Relaxed point defects in Mo3C2 (R-3c)

Each is one defect in a periodic cell, named by the atoms that it adds and removes. Nearby atoms may have rearranged, and its site needn't be the most stable one. Unless it was free, the lattice is the bulk crystal's, which may come from another functional.

One interstitial H atom (C4HMo6), relaxed in r2SCAN with the lattice free:
11
Lattice="2.5773 4.464 0 0 -8.9279 0 0 20.8318 -5.1235" pbc="T T T"
Mo 0.833 10.309 -3.931
Mo 0.889 13.377 -3.931
Mo 0.782 16.355 -3.931
C 2.553 7.395 -2.791
H 2.553 10.371 -2.668
C 2.553 13.347 -2.544
Mo 1.747 -0.077 -1.404
Mo 1.639 2.901 -1.404
Mo 1.695 5.969 -1.404
C 2.553 1.443 -0.169
C 2.553 -1.533 -0.043

One interstitial B atom (BC32Mo48), relaxed in r2SCAN with the lattice free:
81
Lattice="5.1657 8.9472 0 0 -17.8943 0 0 -29.8239 -10.1694" pbc="T T T"
C 2.581 -40.253 -10.165
C 5.163 -35.784 -10.071
C 2.586 -31.305 -10.071
C 5.16 -26.829 -10.071
Mo 0.835 -40.293 -8.929
Mo 0.916 -37.251 -8.902
Mo 3.415 -35.83 -8.896
Mo 0.829 -34.24 -8.896
Mo 3.499 -32.795 -8.896
Mo 0.848 -31.366 -8.902
Mo 3.413 -29.772 -8.901
Mo 0.911 -28.32 -8.901
Mo 3.419 -26.879 -8.901
Mo 0.813 -25.302 -8.902
Mo 3.489 -23.851 -8.929
Mo 3.42 -20.826 -8.929
C 0.002 -38.748 -7.748
C 2.581 -34.288 -7.741
C 0.008 -29.825 -7.748
C 2.568 -25.345 -7.748
B 2.581 -22.359 -7.635
C 2.581 -28.324 -7.528
C 5.161 -23.864 -7.521
C 2.595 -19.373 -7.521
C 5.154 -14.893 -7.521
Mo 1.749 -32.84 -6.368
Mo 1.663 -29.817 -6.374
Mo 4.333 -28.372 -6.374
Mo 1.747 -26.782 -6.374
Mo 4.246 -25.361 -6.368
Mo 4.349 -19.416 -6.368
Mo 1.743 -17.839 -6.368
Mo 4.251 -16.398 -6.368
Mo 4.314 -13.352 -6.368
Mo 1.743 -23.891 -6.341
Mo 4.328 -22.319 -6.341
Mo 1.673 -20.867 -6.341
C 0 -26.828 -5.198
C 0.002 -17.889 -5.198
C 2.576 -13.413 -5.198
C 2.581 -22.359 -5.105
C 0.004 -29.809 -4.982
C 2.584 -25.349 -4.982
C 2.581 -16.394 -4.992
C 5.156 -11.919 -4.982
Mo 0.827 -25.4 -3.808
Mo 0.901 -22.349 -3.795
Mo 3.43 -20.909 -3.795
Mo 0.824 -19.319 -3.808
Mo 3.496 -17.884 -3.831
Mo 0.833 -16.441 -3.831
Mo 3.414 -14.857 -3.831
Mo 0.926 -13.41 -3.808
Mo 3.417 -11.982 -3.82
Mo 0.819 -10.377 -3.82
Mo 3.507 -8.929 -3.82
Mo 3.412 -5.925 -3.795
C 2.576 -19.364 -2.659
C 0.011 -14.905 -2.659
C 5.156 -14.913 -2.659
C 2.581 -10.429 -2.674
C 0.007 -17.875 -2.441
C 2.586 -13.424 -2.441
C 2.581 -4.465 -2.426
C 5.151 0.011 -2.441
Mo 1.748 -17.931 -1.268
Mo 1.667 -14.904 -1.268
Mo 4.338 -13.469 -1.292
Mo 1.732 -11.88 -1.305
Mo 4.262 -10.44 -1.305
Mo 1.75 -8.969 -1.305
Mo 4.335 -7.388 -1.292
Mo 1.655 -5.965 -1.28
Mo 4.344 -4.517 -1.28
Mo 1.745 -2.912 -1.28
Mo 4.236 -1.484 -1.292
Mo 4.329 1.547 -1.268
C 2.579 -7.439 -0.118
C 0.006 -2.975 -0.118
C 5.158 -2.979 -0.118
C 2.581 1.5 -0.108

One interstitial O atom (C32Mo48O), relaxed in r2SCAN with the lattice free:
81
Lattice="5.1546 8.9279 0.0001 0 -17.8559 -0.0002 0 -29.7597 -10.198" pbc="T T T"
C 0 -44.642 -10.069
C 2.563 -40.164 -10.107
C 2.596 -31.245 -10.107
C 5.149 -26.805 -10.107
Mo 0.858 -34.199 -8.987
Mo 3.496 -32.725 -8.952
Mo 0.836 -31.264 -8.987
Mo 3.417 -26.843 -8.952
Mo 3.46 -23.823 -8.987
Mo 3.396 -20.789 -8.952
Mo 0.835 -40.229 -8.917
Mo 0.915 -37.197 -8.917
Mo 3.386 -35.753 -8.948
Mo 3.404 -29.715 -8.917
Mo 0.918 -28.298 -8.948
Mo 0.85 -25.234 -8.948
C 0 -38.69 -7.758
C 2.59 -34.223 -7.77
C 2.573 -25.31 -7.77
C 5.146 -20.824 -7.77
C 0 -32.738 -7.659
C 2.569 -28.278 -7.547
C 0.008 -23.814 -7.547
C 2.577 -19.337 -7.547
Mo 1.77 -32.794 -6.499
Mo 4.221 -25.315 -6.499
Mo 4.318 -22.249 -6.499
Mo 1.656 -29.769 -6.38
Mo 4.33 -28.292 -6.399
Mo 1.752 -26.735 -6.37
Mo 1.755 -23.86 -6.38
Mo 1.685 -20.855 -6.399
Mo 4.322 -19.401 -6.37
Mo 1.743 -17.801 -6.38
Mo 4.234 -16.366 -6.37
Mo 4.293 -13.355 -6.399
C 0 -26.786 -5.206
C 2.607 -22.342 -5.217
C 0.002 -17.821 -5.217
C 2.544 -13.41 -5.217
O 0 -32.738 -5.113
C 2.61 -25.282 -5.009
C 5.152 -20.87 -5.009
C 0 -20.834 -5.02
C 2.547 -16.35 -5.009
Mo 0.921 -22.326 -3.856
Mo 0.832 -19.29 -3.856
Mo 3.402 -11.957 -3.856
Mo 0.861 -25.337 -3.827
Mo 3.411 -20.891 -3.846
Mo 3.469 -17.837 -3.827
Mo 3.399 -14.832 -3.846
Mo 0.824 -10.4 -3.827
Mo 3.498 -8.923 -3.846
Mo 0.836 -16.443 -3.727
Mo 0.933 -13.377 -3.727
Mo 3.385 -5.898 -3.727
C 2.577 -19.355 -2.679
C 5.146 -14.878 -2.679
C 2.585 -10.413 -2.679
C 0 -14.882 -2.567
C 0.008 -17.868 -2.456
C 2.581 -13.381 -2.456
C 0 -8.93 -2.468
C 2.564 -4.469 -2.456
Mo 1.758 -17.903 -1.274
Mo 4.304 -13.458 -1.278
Mo 1.737 -11.848 -1.274
Mo 4.236 -10.394 -1.278
Mo 1.75 -8.976 -1.309
Mo 1.659 -5.966 -1.274
Mo 1.768 -2.938 -1.278
Mo 4.239 -1.495 -1.309
Mo 4.319 1.537 -1.309
Mo 1.694 -14.869 -1.239
Mo 4.318 -7.428 -1.239
Mo 4.296 -4.493 -1.239
C 0 -2.978 -0.157
C 0.005 -11.887 -0.119
C 2.558 -7.447 -0.119
C 2.591 1.472 -0.119

One interstitial P atom (C32Mo48P), relaxed in r2SCAN with the lattice free:
81
Lattice="5.1824 8.9762 0 0 -17.9524 0 0 -29.9207 -10.1736" pbc="T T T"
C 0 -35.891 -10.078
C 5.178 -35.874 -10.078
C 2.574 -31.399 -10.078
Mo 0.709 -40.38 -9.038
Mo 3.528 -24.04 -9.038
Mo 3.515 -20.793 -9.038
Mo 0.925 -37.371 -8.92
Mo 3.416 -35.928 -8.906
Mo 0.834 -34.339 -8.906
Mo 3.501 -32.898 -8.906
Mo 0.83 -31.461 -8.92
Mo 3.422 -29.866 -8.916
Mo 0.899 -28.399 -8.916
Mo 3.431 -26.948 -8.916
Mo 0.814 -25.357 -8.92
C 2.584 -34.388 -7.732
C 0.022 -29.914 -7.734
C 5.172 -29.868 -7.734
C 2.558 -25.431 -7.734
P 2.584 -22.42 -7.641
C 2.584 -28.404 -7.55
C 5.178 -23.948 -7.548
C 2.61 -19.41 -7.548
C 5.146 -14.927 -7.548
Mo 1.747 -32.927 -6.366
Mo 1.667 -29.895 -6.376
Mo 4.334 -28.453 -6.376
Mo 1.752 -26.864 -6.376
Mo 4.243 -25.422 -6.362
Mo 4.354 -19.483 -6.362
Mo 1.737 -17.892 -6.366
Mo 4.269 -16.441 -6.366
Mo 4.338 -13.38 -6.362
Mo 1.653 -24.047 -6.244
Mo 4.459 -22.413 -6.244
Mo 1.64 -20.8 -6.244
C 5.173 -17.942 -5.203
C 2.594 -13.441 -5.203
C 5.168 -8.949 -5.203
C 2.584 -22.42 -5.107
C 0.025 -29.881 -4.966
C 2.585 -25.45 -4.966
C 2.584 -16.436 -5.001
C 5.142 -11.93 -4.966
Mo 0.817 -25.485 -3.793
Mo 0.883 -22.419 -3.811
Mo 3.435 -20.947 -3.811
Mo 0.813 -19.357 -3.793
Mo 3.506 -17.929 -3.844
Mo 0.831 -16.488 -3.844
Mo 3.416 -14.892 -3.844
Mo 0.94 -13.442 -3.793
Mo 3.424 -12.009 -3.797
Mo 0.816 -10.401 -3.797
Mo 3.512 -8.946 -3.797
Mo 3.434 -5.941 -3.811
C 2.572 -19.405 -2.679
C 5.161 -14.962 -2.679
C 0.019 -14.941 -2.679
C 2.584 -10.452 -2.673
C 0.007 -17.91 -2.429
C 2.596 -13.467 -2.429
C 2.584 -4.468 -2.435
C 5.149 0.022 -2.429
Mo 1.752 -17.98 -1.264
Mo 1.663 -14.943 -1.264
Mo 4.355 -13.515 -1.315
Mo 1.733 -11.925 -1.297
Mo 4.285 -10.453 -1.297
Mo 1.734 -8.978 -1.297
Mo 4.351 -7.386 -1.315
Mo 1.656 -5.973 -1.311
Mo 4.352 -4.519 -1.311
Mo 1.744 -2.911 -1.311
Mo 4.228 -1.478 -1.315
Mo 4.337 1.568 -1.264
C 2.583 -7.422 -0.142
C 0.026 -2.99 -0.142
C 5.143 -2.991 -0.142
C 2.584 1.516 -0.107
C 2.584 -10.452 -0.001

One interstitial N atom (C32Mo48N), relaxed in r2SCAN with the lattice free:
81
Lattice="5.1513 8.9223 0 0 -17.8447 -0.0001 0 -29.7411 -10.2072" pbc="T T T"
C 0.016 -44.612 -10.103
C 0.017 -35.691 -10.103
C 2.59 -31.23 -10.103
Mo 0.886 -40.214 -9.001
Mo 3.498 -23.753 -9
Mo 3.39 -20.799 -9
Mo 0.93 -37.171 -8.933
Mo 3.421 -35.753 -8.926
Mo 0.835 -34.147 -8.926
Mo 3.519 -32.71 -8.926
Mo 0.852 -31.28 -8.933
Mo 3.439 -29.698 -8.944
Mo 0.918 -28.268 -8.944
Mo 3.417 -26.799 -8.944
Mo 0.841 -25.236 -8.933
C 0.035 -38.674 -7.779
C 2.591 -34.203 -7.769
C 2.59 -25.26 -7.779
C 5.15 -20.832 -7.779
N 2.591 -22.307 -7.666
C 2.591 -28.255 -7.563
C 0.033 -23.782 -7.553
C 5.148 -23.785 -7.553
C 2.593 -19.354 -7.553
Mo 1.744 -32.76 -6.388
Mo 1.664 -29.749 -6.406
Mo 4.348 -28.311 -6.406
Mo 1.762 -26.706 -6.406
Mo 4.253 -25.287 -6.399
Mo 4.342 -19.378 -6.399
Mo 1.766 -17.814 -6.388
Mo 4.265 -16.346 -6.388
Mo 4.331 -13.333 -6.399
Mo 1.793 -23.815 -6.332
Mo 4.297 -22.245 -6.332
Mo 1.685 -20.861 -6.332
C 0.016 -26.769 -5.229
C 0.015 -17.845 -5.229
C 2.593 -13.384 -5.229
C 2.591 -22.307 -5.085
C 0.013 -29.752 -5.018
C 2.585 -25.274 -5.018
C 0.025 -20.818 -5.018
C 2.591 -16.359 -5.018
Mo 3.502 -17.846 -3.853
Mo 0.849 -16.404 -3.853
Mo 3.424 -14.827 -3.853
Mo 0.839 -25.333 -3.823
Mo 0.904 -22.287 -3.779
Mo 3.452 -20.855 -3.779
Mo 0.847 -19.276 -3.823
Mo 0.937 -13.389 -3.823
Mo 3.444 -11.966 -3.838
Mo 0.818 -10.371 -3.838
Mo 3.513 -8.895 -3.838
Mo 3.418 -5.934 -3.779
C 0.005 -23.809 -2.665
C 2.584 -19.316 -2.665
C 0.034 -14.873 -2.665
C 2.591 -10.411 -2.715
C 0.026 -17.831 -2.46
C 2.599 -13.401 -2.46
C 5.149 0 -2.46
C 2.591 -4.462 -2.41
Mo 1.759 -17.891 -1.272
Mo 1.681 -14.872 -1.272
Mo 4.336 -13.441 -1.302
Mo 1.731 -11.862 -1.346
Mo 4.279 -10.43 -1.346
Mo 1.765 -8.939 -1.346
Mo 4.344 -7.384 -1.302
Mo 1.67 -5.978 -1.287
Mo 4.365 -4.502 -1.287
Mo 1.739 -2.907 -1.287
Mo 4.246 -1.484 -1.302
Mo 4.334 1.531 -1.272
C 0.019 -11.888 -0.108
C 2.598 -7.443 -0.108
C 0.006 -2.978 -0.107
C 2.591 1.486 -0.107
C 2.591 -10.411 -0.04

One interstitial F atom (C32FMo48), relaxed in r2SCAN with the lattice free:
81
Lattice="5.171 8.9565 0 0 -17.913 -0.0001 0 -29.8549 -10.1626" pbc="T T T"
C 0.005 -44.787 -10.064
C 2.61 -40.325 -10.056
C 0.048 -35.838 -10.064
C 2.606 -31.393 -10.064
Mo 0.851 -40.379 -8.926
Mo 0.954 -37.314 -8.912
Mo 3.445 -35.897 -8.883
Mo 0.856 -34.305 -8.883
Mo 3.529 -32.859 -8.882
Mo 0.875 -31.44 -8.912
Mo 3.451 -29.858 -8.919
Mo 0.912 -28.373 -8.919
Mo 3.468 -26.917 -8.919
Mo 0.83 -25.351 -8.912
Mo 3.536 -23.908 -8.926
Mo 3.443 -20.861 -8.926
C 0.06 -38.851 -7.776
C 2.609 -25.356 -7.776
C 5.161 -20.94 -7.776
C 2.61 -34.354 -7.72
C 2.61 -28.383 -7.564
C 0.012 -32.878 -7.517
C 0.016 -23.884 -7.517
C 2.632 -19.429 -7.517
Mo 1.658 -30.003 -6.54
Mo 4.489 -28.397 -6.54
Mo 1.683 -26.748 -6.54
Mo 1.769 -32.883 -6.366
Mo 4.257 -25.425 -6.357
Mo 1.769 -23.951 -6.35
Mo 4.364 -22.371 -6.35
Mo 1.698 -20.914 -6.35
Mo 4.397 -19.479 -6.357
Mo 1.757 -17.905 -6.365
Mo 4.305 -16.447 -6.365
Mo 4.348 -13.375 -6.357
C 0.059 -26.925 -5.182
C 2.61 -22.412 -5.191
C 2.623 -13.408 -5.182
C 5.148 -8.989 -5.182
F 2.61 -10.47 -5.095
C 0.072 -29.863 -5.009
C 2.597 -25.444 -5.009
C 2.61 -16.441 -5
C 5.161 -11.928 -5.009
Mo 0.872 -25.478 -3.834
Mo 0.915 -22.405 -3.825
Mo 3.463 -20.947 -3.825
Mo 0.824 -19.374 -3.834
Mo 3.522 -17.939 -3.84
Mo 0.857 -16.482 -3.84
Mo 3.451 -14.902 -3.84
Mo 0.963 -13.427 -3.834
Mo 3.452 -5.97 -3.825
Mo 3.537 -12.104 -3.65
Mo 0.731 -10.456 -3.65
Mo 3.562 -8.849 -3.65
C 0.033 -23.924 -2.673
C 2.588 -19.424 -2.673
C 0.038 -14.93 -2.673
C 2.61 -10.47 -2.627
C 2.61 -4.499 -2.47
C 0.059 -17.912 -2.415
C 2.611 -13.496 -2.415
C 5.16 -0.001 -2.415
Mo 1.777 -17.991 -1.264
Mo 1.684 -14.944 -1.264
Mo 4.39 -13.501 -1.279
Mo 1.752 -11.936 -1.272
Mo 4.308 -10.48 -1.272
Mo 1.77 -8.994 -1.272
Mo 4.345 -7.413 -1.279
Mo 1.691 -5.993 -1.308
Mo 4.364 -4.547 -1.308
Mo 1.775 -2.956 -1.308
Mo 4.266 -1.539 -1.279
Mo 4.369 1.526 -1.264
C 0.001 -11.971 -0.127
C 2.614 -7.46 -0.127
C 0.044 -3.022 -0.127
C 2.61 1.472 -0.135
